Relaxed structures from a DFT study of the aqueous equilibrium [Ga(C3H4N2)(H2O)5]³⁺ ⇌ [Ga(C3H4N2)(OH)(H2O)4]²⁺ + H⁺; ligand, in any protonation state: pyrazole

They can include metastable forms and fragments. Learned potentials proposed many of the starting structures.

A dissolved species (3 C, 1 Ga, 14 H, 2 N and 5 O atoms, charge +3, singlet), relaxed in B3LYP-D4 in a continuum of water:
25
pbc="F F F"
Ga -0.713 0.049 0.448
C 2.561 -0.372 -2.024
C 3.099 0.631 -1.221
C 2.102 0.925 -0.284
N 1.029 0.146 -0.508
N 1.327 -0.633 -1.566
H 2.963 -0.912 -2.879
H 4.082 1.088 -1.305
H 2.095 1.644 0.53
O -1.535 1.477 -0.707
O -1.352 -1.38 -0.831
O -2.499 -0.049 1.383
O -0.176 1.471 1.746
O -0.023 -1.348 1.725
H -0.716 2.282 1.769
H -1.214 1.566 -1.622
H -2.51 0.16 2.334
H -0.683 -1.913 2.166
H -2.118 -1.163 -1.392
H 0.643 -1.306 -1.915
H -2.508 1.512 -0.742
H -0.026 1.199 2.669
H -1.509 -2.269 -0.463
H -3.013 -0.869 1.268
H 0.694 -1.933 1.422

A dissolved species (3 C, 1 Ga, 14 H, 2 N and 5 O atoms, charge +3, singlet), relaxed in B3LYP-D4 in a continuum of water:
25
pbc="F F F"
Ga -0.256 0.175 0.784
C -0.606 0.071 -2.232
C 0.12 -0.275 -3.377
C 1.364 -0.693 -2.908
N 1.344 -0.588 -1.571
N 0.154 -0.126 -1.139
H -1.62 0.447 -2.131
H -0.214 -0.229 -4.41
H 2.252 -1.051 -3.426
O 1.595 -0.458 1.291
O -0.624 0.522 2.738
O -2.101 0.833 0.378
O 0.396 2.079 0.702
O -1.001 -1.681 1.017
H 2.082 -0.806 -0.9
H 2.175 0.181 1.742
H 1.66 -1.299 1.779
H -1.548 0.442 3.034
H -0.077 0.041 3.385
H -2.847 0.288 0.685
H -2.304 1.757 0.609
H 1.103 2.294 0.069
H 0.627 2.51 1.545
H -0.686 -2.382 0.418
H -0.99 -2.051 1.918

A dissolved species with 12 outer waters (3 C, 1 Ga, 38 H, 2 N and 17 O atoms, charge +3, singlet), relaxed in B3LYP-D4 in a continuum of water:
61
pbc="F F F"
Ga 0.056 0.398 -0.511
C 0.599 1.371 -3.345
C 1.182 0.969 -4.553
C 1.579 -0.349 -4.337
N 1.246 -0.67 -3.076
N 0.642 0.363 -2.459
H 0.159 2.326 -3.067
H 1.299 1.555 -5.461
H 2.066 -1.074 -4.985
O 1.842 -0.453 -0.019
O -0.396 0.499 1.454
O -1.68 1.233 -0.956
O 0.856 2.245 -0.378
O -0.741 -1.432 -0.63
H 1.33 -1.589 -2.603
H 2.603 0.162 -0.153
H 1.866 -0.78 0.919
H -1.362 0.398 1.682
H 0.113 -0.154 1.998
H -2.487 0.652 -0.874
H -1.894 2.075 -0.444
H 1.838 2.23 -0.479
H 0.645 2.761 0.453
H -0.129 -2.149 -0.965
H -1.178 -1.791 0.192
O 1.178 6.189 1.773
H 2.112 6.237 2.035
H 0.723 6.796 2.379
O -2.229 3.429 0.382
H -2.977 3.297 0.985
H -1.445 3.576 0.964
O 2.809 -3.876 0.186
H 3.453 -3.17 0.348
H 2.278 -3.933 1.013
O -3.939 -2.854 -0.558
H -3.514 -3.256 -1.331
H -3.274 -2.921 0.163
O 0.147 3.684 1.726
H 0.538 4.594 1.799
H 0.238 3.273 2.599
O -3.926 -0.143 -0.548
H -3.981 -1.13 -0.655
H -4.733 0.225 -0.939
O 3.493 1.616 -0.66
H 4.194 1.967 -0.089
H 3.865 1.611 -1.557
O -2.062 -2.446 1.457
H -2.422 -1.643 1.899
H -1.593 -2.952 2.137
O 1.372 -1.247 2.494
H 1.933 -1.004 3.246
H 1.246 -2.226 2.543
O -2.966 0.076 1.993
H -3.485 0.116 1.153
H -3.486 0.527 2.675
O 1.148 -3.976 2.423
H 0.296 -4.385 2.199
H 1.465 -4.461 3.202
O 1.032 -3.095 -1.669
H 0.745 -3.881 -2.159
H 1.712 -3.405 -1.008

A dissolved species (3 C, 1 Ga, 13 H, 2 N and 5 O atoms, charge +2, singlet), relaxed in B3LYP-D4 in a continuum of water:
24
pbc="F F F"
Ga 0.048 0.524 -0.735
C -0.177 -0.394 3.262
C -0.473 -1.693 2.851
C -0.461 -1.645 1.449
N -0.176 -0.398 1.044
N -0.007 0.344 2.153
H -0.078 0.049 4.251
H -0.67 -2.555 3.482
H -0.639 -2.431 0.72
O -1.968 0.903 -0.846
O 0.223 1.246 -2.663
O -0.394 -1.257 -1.659
O 0.38 2.196 0.018
O 2.007 -0.147 -0.87
H 2.516 -0.097 -0.041
H 1.301 2.465 -0.103
H -1.045 -1.218 -2.381
H -2.563 0.146 -0.705
H 0.609 0.657 -3.335
H 0.219 1.336 2.041
H 0.369 -1.754 -2.001
H 0.698 2.093 -2.726
H 2.552 0.291 -1.546
H -2.273 1.339 -1.661

A dissolved species (3 C, 1 Ga, 11 H, 2 N and 4 O atoms, charge +2, singlet), relaxed in B3LYP-D4 in a continuum of water:
21
pbc="F F F"
Ga 0.074 -0.18 1.126
C -0.99 0.83 -2.697
C -0.771 -0.525 -2.946
C -0.381 -1.065 -1.719
N -0.363 -0.095 -0.783
N -0.737 1.046 -1.399
H -1.305 1.645 -3.345
H -0.882 -1.048 -3.893
H -0.117 -2.086 -1.458
O -0.239 1.87 1.222
O 1.983 0.237 1.405
O 0.608 -2.141 0.942
O -1.058 -0.634 2.469
H 0.596 -2.636 1.78
H 2.579 -0.508 1.607
H -1.465 0.129 2.905
H -0.9 2.18 1.866
H 2.211 0.961 2.017
H -0.795 1.915 -0.867
H 1.435 -2.378 0.487
H 0.515 2.483 1.279

A dissolved species (3 C, 1 Ga, 13 H, 2 N and 5 O atoms, charge +2, singlet), relaxed in B3LYP-D4 in a continuum of water:
24
pbc="F F F"
Ga 0.304 0.649 0.558
C -1.539 -0.969 -2.741
C -1.173 -2.208 -2.217
C -0.495 -1.916 -1.025
N -0.456 -0.588 -0.843
N -1.091 -0.032 -1.89
H -2.078 -0.694 -3.645
H -1.372 -3.188 -2.644
H -0.039 -2.583 -0.298
O -0.317 2.2 -0.266
O -1.384 0.415 1.723
O 1.19 1.705 2.097
O 2.16 0.647 -0.341
O 0.974 -1.01 1.573
H 0.454 -1.271 2.353
H 0.402 2.688 -0.692
H 1.227 1.288 2.975
H -1.462 1.045 2.46
H 2.896 0.969 0.208
H -1.167 0.988 -1.925
H 1.907 -1.005 1.849
H 2.46 -0.193 -0.732
H 0.823 2.597 2.226
H -2.225 0.466 1.236

A dissolved species (3 C, 1 Ga, 13 H, 2 N and 5 O atoms, charge +2, singlet), relaxed in B3LYP-D4 in a continuum of water:
24
pbc="F F F"
Ga 0.247 0.614 0.577
C -1.47 -1.075 -2.757
C -1.084 -2.3 -2.217
C -0.439 -1.983 -1.013
N -0.437 -0.653 -0.84
N -1.064 -0.12 -1.904
H -1.997 -0.819 -3.674
H -1.248 -3.288 -2.641
H 0.018 -2.633 -0.271
O -0.436 2.129 -0.267
O -1.477 0.431 1.681
O 1.161 1.715 2.078
O 2.128 0.582 -0.288
O 0.904 -1.022 1.624
H 0.746 -1.039 2.584
H 0.265 2.725 -0.565
H 1.212 1.313 2.963
H -1.446 -0.031 2.537
H 2.14 0.669 -1.257
H -1.165 0.897 -1.947
H 1.842 -1.244 1.495
H 2.749 1.251 0.051
H 0.769 2.598 2.201
H -1.918 1.282 1.848

A dissolved species (3 C, 1 Ga, 13 H, 2 N and 5 O atoms, charge +2, singlet), relaxed in B3LYP-D4 in a continuum of water:
24
pbc="F F F"
Ga 0.485 0.731 -0.194
C -2.593 -1.654 1.119
C -1.703 -2.717 0.978
C -0.513 -2.139 0.513
N -0.676 -0.814 0.382
N -1.94 -0.539 0.753
H -3.629 -1.613 1.45
H -1.893 -3.767 1.184
H 0.44 -2.6 0.267
O 1.875 2.142 -0.78
O -0.836 2.011 0.111
O 2.017 -0.6 -0.481
O 1.281 0.899 1.696
O 0.095 0.366 -2.196
H 1.488 2.995 -1.043
H 2.514 1.899 -1.472
H -1.183 2.371 -0.718
H -2.25 0.436 0.724
H 2.829 -0.441 0.03
H 2.29 -0.748 -1.403
H 0.633 0.837 2.42
H 1.78 1.72 1.851
H -0.826 0.123 -2.399
H 0.317 1.101 -2.794

A dissolved species with 12 outer waters (3 C, 1 Ga, 37 H, 2 N and 17 O atoms, charge +2, singlet), relaxed in B3LYP-D4 in a continuum of water:
60
pbc="F F F"
Ga 0.359 -0.176 -0.083
C -2.001 -1.733 -3.188
C -1.943 -2.891 -2.416
C -1.158 -2.542 -1.309
N -0.769 -1.26 -1.407
N -1.291 -0.786 -2.552
H -2.493 -1.516 -4.134
H -2.405 -3.851 -2.626
H -0.852 -3.139 -0.456
O -0.222 1.556 -0.627
O -1.101 -0.347 1.29
O 1.601 0.714 1.368
O 1.91 -0.144 -1.435
O 1.081 -1.909 0.616
H 0.883 -2.173 1.563
H 0.28 1.88 -1.395
H 1.495 0.337 2.283
H -1.045 0.311 2.037
H 2.781 0.034 -0.992
H -1.166 0.193 -2.873
H 2.024 -2.153 0.424
H 2.026 -1.024 -1.907
H 1.347 1.664 1.469
H -2.017 -0.225 0.91
O 0.271 3.094 1.454
H 0.544 4.005 1.274
H 0.006 2.682 0.58
O -1.339 1.769 -3.757
H -1.876 2.121 -3.017
H -0.42 2.051 -3.568
O -1.122 1.518 3.236
H -0.74 2.253 2.707
H -2.106 1.613 3.193
O 4.054 0.184 0.166
H 3.405 0.525 0.818
H 4.759 0.845 0.097
O -3.547 0.215 0.394
H -4.133 -0.44 -0.013
H -3.373 0.912 -0.293
O 1.013 -0.041 3.904
H 0.203 0.521 3.905
H 1.556 0.254 4.651
O -2.688 2.151 -1.279
H -1.749 1.957 -0.973
H -2.899 3.034 -0.942
O 1.359 2.066 -3.089
H 2.024 2.762 -2.981
H 1.727 1.272 -2.647
O 3.63 -2.528 -0.002
H 4.128 -3.131 0.569
H 4.031 -1.637 0.11
O 0.658 -2.618 3.123
H -0.248 -2.919 3.29
H 0.725 -1.732 3.552
O -3.834 1.464 2.873
H -3.851 1.036 1.986
H -4.304 2.303 2.757
O 2.369 -2.526 -2.487
H 2.876 -2.785 -1.687
H 1.565 -3.07 -2.464
